Relaxed surfaces of ZrIrRh4 (F-43m)

Miller indices refer to the conventional cell with roughly a = 7.2 Å. A slab's termination, or an adsorbate's site, needn't be the most stable one. Unless it was free, the lattice is the bulk crystal's, which may come from another functional.

A (110) slab (10 Ir, 40 Rh and 10 Zr atoms), relaxed in r2SCAN with the first 16 atoms held:
60
Lattice="7.1723 0 0 0 10.1432 0 0 0 27.7031" pbc="T T F"
Rh 2.698 0 12.572
Rh 6.284 2.536 12.596
Rh 2.698 5.072 12.572
Rh 6.284 7.607 12.596
Ir 5.379 0 13.852
Rh 0.888 1.28 13.852
Zr 3.586 2.536 13.852
Rh 0.888 3.792 13.852
Ir 5.379 5.072 13.852
Rh 0.888 6.352 13.852
Zr 3.586 7.607 13.852
Rh 0.888 8.863 13.852
Rh 2.698 0 15.132
Rh 6.284 2.536 15.107
Rh 2.698 5.072 15.132
Rh 6.284 7.607 15.107
Rh 5.89 2.312 7.727
Rh 3.374 5.247 7.858
Rh 0.843 3.883 8.223
Ir 5.684 5.056 8.902
Rh 0.91 6.359 8.902
Rh 1.024 1.385 8.971
Zr 3.608 2.623 8.97
Zr 3.47 7.669 8.98
Rh 0.826 8.978 9.079
Ir 5.664 0.167 9.227
Rh 6.003 7.569 9.719
Rh 2.974 0.005 9.774
Rh 6.547 2.862 10.078
Rh 2.449 4.741 10.122
Rh 4.333 1.608 11.258
Rh 4.691 4.196 11.276
Rh 4.107 6.671 11.269
Ir 1.58 7.611 11.265
Zr 0.123 0.075 11.446
Zr 0.028 5.225 11.424
Rh 4.749 9.192 11.391
Ir 1.788 2.523 11.47
Ir 1.788 7.62 16.233
Rh 4.749 0.951 16.312
Zr 0.028 4.918 16.279
Zr 0.123 10.068 16.257
Ir 1.58 2.533 16.438
Rh 4.107 3.472 16.434
Rh 4.691 5.947 16.427
Rh 4.333 8.535 16.445
Rh 2.449 5.402 17.581
Rh 6.547 7.282 17.625
Rh 2.974 10.138 17.929
Rh 6.003 2.574 17.984
Ir 5.664 9.976 18.476
Rh 0.826 1.165 18.624
Zr 3.47 2.474 18.723
Zr 3.608 7.521 18.733
Rh 1.024 8.758 18.732
Rh 0.91 3.784 18.801
Ir 5.684 5.087 18.801
Rh 0.843 6.26 19.48
Rh 3.374 4.896 19.845
Rh 5.89 7.831 19.976

A (110) slab (5 Ir, 20 Rh and 5 Zr atoms), relaxed in r2SCAN with the first 12 atoms held:
30
Lattice="5.0716 0 0 0 7.1723 0 0 0 26.4232" pbc="T T F"
Rh 0 2.698 11.316
Rh 2.536 6.284 11.292
Zr 0 0 12.572
Ir 2.536 1.793 12.572
Rh 1.256 4.474 12.572
Rh 3.816 4.474 12.572
Rh 0 2.698 13.827
Rh 2.536 6.284 13.852
Rh 1.28 0.888 15.107
Rh 3.792 0.888 15.107
Zr 2.536 3.586 15.107
Ir 0 5.379 15.107
Zr 0 7.041 7.812
Ir 2.536 2.065 8.043
Rh 1.275 4.474 7.952
Rh 3.797 4.474 7.952
Rh 0 2.355 8.402
Rh 2.536 6.587 8.425
Rh 1.271 0.864 10.125
Rh 3.801 0.864 10.125
Ir 0 5.291 10.21
Zr 2.536 3.593 10.271
Rh 2.536 5.999 16.329
Rh 0 2.939 16.38
Zr 0 7.094 17.382
Ir 2.536 2.166 17.523
Rh 1.274 4.483 18.005
Rh 3.797 4.483 18.005
Rh 2.536 7.017 18.642
Rh 0 2.066 18.728

A (311) slab (10 Ir, 40 Rh and 10 Zr atoms), relaxed in r2SCAN with the first 18 atoms held:
60
Lattice="8.7843 0 0 2.9281 9.7114 0 0 0 25.8127" pbc="T T F"
Ir 5.856 0.883 11.017
Ir 7.32 5.739 11.017
Rh 1.478 2.203 11.825
Rh 2.942 7.059 11.825
Zr 5.856 3.531 12.639
Zr 7.32 8.387 12.639
Rh 3.653 1.547 12.896
Rh 8.045 1.534 12.917
Rh 8.784 3.985 12.917
Rh 5.117 6.403 12.896
Rh 9.509 6.39 12.917
Rh 10.248 8.841 12.917
Ir 2.928 4.414 13.179
Ir 4.392 9.27 13.179
Rh 5.87 0.879 13.988
Rh 7.334 5.734 13.988
Zr 1.464 2.207 14.801
Zr 2.928 7.063 14.801
Rh 10.389 5.85 7.57
Zr 4.237 1.46 8.548
Rh 8.627 3.943 8.506
Zr 5.818 5.926 8.542
Rh 10.202 8.552 8.477
Rh 3.189 4.181 8.597
Rh 7.74 1.372 8.712
Rh 8.41 6.513 8.722
Rh 4.398 9.225 8.653
Ir 1.532 2.13 9.129
Ir 3.277 6.837 9.078
Rh 5.952 3.393 9.263
Rh 7.413 8.74 9.396
Rh 5.361 7.567 10.54
Zr 10.224 4.878 10.609
Rh 3.808 2.71 10.711
Rh 9.313 7.76 10.724
Zr 11.675 9.617 10.677
Rh 2.808 0.297 10.842
Rh 7.88 2.921 10.75
Rh 4.51 5.13 10.762
Rh 8.406 0.077 15.045
Rh 5.731 7.694 15.042
Rh 4.786 5.121 15.114
Rh 9.721 5.075 15.07
Rh 4.483 2.733 15.151
Ir 8.788 8.103 15.243
Rh 3.649 0.289 15.375
Ir 7.449 2.899 15.423
Zr 7.048 5.475 16.603
Zr 5.925 0.849 16.654
Rh 4.612 9.25 16.817
Rh 2.656 4.94 16.929
Ir 2.665 2.198 17.037
Ir 4.482 6.706 17.143
Rh 10.946 8.377 17.126
Rh 8.747 1.302 17.238
Rh 9.274 3.753 17.222
Rh 7.063 8.088 17.221
Rh 9.317 6.503 17.255
Rh 4.83 3.878 17.425
Rh 6.994 3.013 18.043

A (111) slab (8 Ir, 32 Rh and 8 Zr atoms), relaxed in r2SCAN with the first 22 atoms held:
48
Lattice="5.0716 0 0 0 8.7843 0 0 0 31.5637" pbc="T T F"
Rh 2.536 1.464 12.144
Rh 0 5.856 12.144
Zr 0 2.928 12.676
Zr 2.536 7.32 12.676
Rh 1.256 0.725 14.234
Rh 3.816 0.725 14.234
Rh 2.536 2.942 14.234
Rh 1.28 5.117 14.234
Rh 3.792 5.117 14.234
Rh 0 7.334 14.234
Ir 0 2.928 15.782
Ir 2.536 7.32 15.782
Rh 0 0 16.285
Rh 2.536 4.392 16.285
Zr 2.536 1.464 16.817
Zr 0 5.856 16.817
Rh 0 1.478 18.375
Rh 1.256 3.653 18.375
Rh 3.816 3.653 18.375
Rh 2.536 5.87 18.375
Rh 1.28 8.045 18.375
Rh 3.792 8.045 18.375
Rh 0 2.305 7.734
Ir 2.536 1.615 7.766
Rh 2.536 7.789 7.938
Zr 0 8.601 8.806
Zr 2.536 4.172 8.902
Rh 1.26 6.325 9.873
Rh 3.812 6.325 9.873
Rh 1.263 1.901 10.005
Rh 3.809 1.901 10.005
Rh 0 4.118 10.23
Rh 2.536 8.478 10.386
Ir 2.536 4.468 11.691
Ir 0 0.148 11.791
Ir 2.536 1.408 19.801
Ir 0 5.613 20.191
Rh 0 2.763 20.427
Rh 2.536 7.555 20.563
Zr 0 8.677 20.772
Zr 2.536 4.257 20.867
Rh 1.304 1.888 22.423
Rh 3.768 1.888 22.423
Rh 1.255 6.369 22.428
Rh 3.817 6.369 22.428
Rh 0 4.178 22.466
Rh 2.536 8.499 23.006
Ir 0 8.578 23.345

A (100) slab (8 Ir, 32 Rh and 8 Zr atoms), relaxed in r2SCAN with the first 22 atoms held:
48
Lattice="7.1723 0 0 0 7.1723 0 0 0 29.3446" pbc="T T F"
Rh 6.284 0.888 11.991
Rh 4.474 2.698 11.991
Rh 2.698 4.474 11.991
Rh 0.888 6.284 11.991
Zr 3.586 0 12.879
Zr 0 3.586 12.879
Rh 0.888 0.888 13.767
Rh 2.698 2.698 13.767
Rh 4.474 4.474 13.767
Rh 6.284 6.284 13.767
Ir 5.379 1.793 14.672
Ir 1.793 5.379 14.672
Rh 2.698 0.888 15.577
Rh 0.888 2.698 15.577
Rh 6.284 4.474 15.577
Rh 4.474 6.284 15.577
Zr 0 0 16.465
Zr 3.586 3.586 16.465
Rh 4.474 0.888 17.353
Rh 6.284 2.698 17.353
Rh 0.888 4.474 17.353
Rh 2.698 6.284 17.353
Ir 5.379 1.793 8.096
Rh 2.825 1.149 8.325
Rh 0.761 2.437 8.325
Rh 6.024 4.347 8.325
Rh 4.735 6.411 8.325
Zr 3.571 3.601 9.515
Zr 0.015 7.157 9.515
Rh 0.872 4.458 10.04
Rh 2.715 6.301 10.04
Rh 4.424 0.837 10.259
Rh 6.335 2.749 10.259
Ir 1.793 1.793 11.172
Ir 5.379 5.379 11.172
Ir 1.793 1.793 18.172
Ir 5.379 5.379 18.172
Rh 2.749 4.424 19.085
Rh 0.837 6.335 19.085
Rh 6.301 0.872 19.305
Rh 4.458 2.715 19.305
Zr 3.601 0.015 19.83
Zr 7.157 3.571 19.83
Rh 1.149 0.761 21.019
Rh 2.437 2.825 21.019
Rh 4.347 4.735 21.019
Rh 6.411 6.024 21.019
Ir 1.793 5.379 21.248
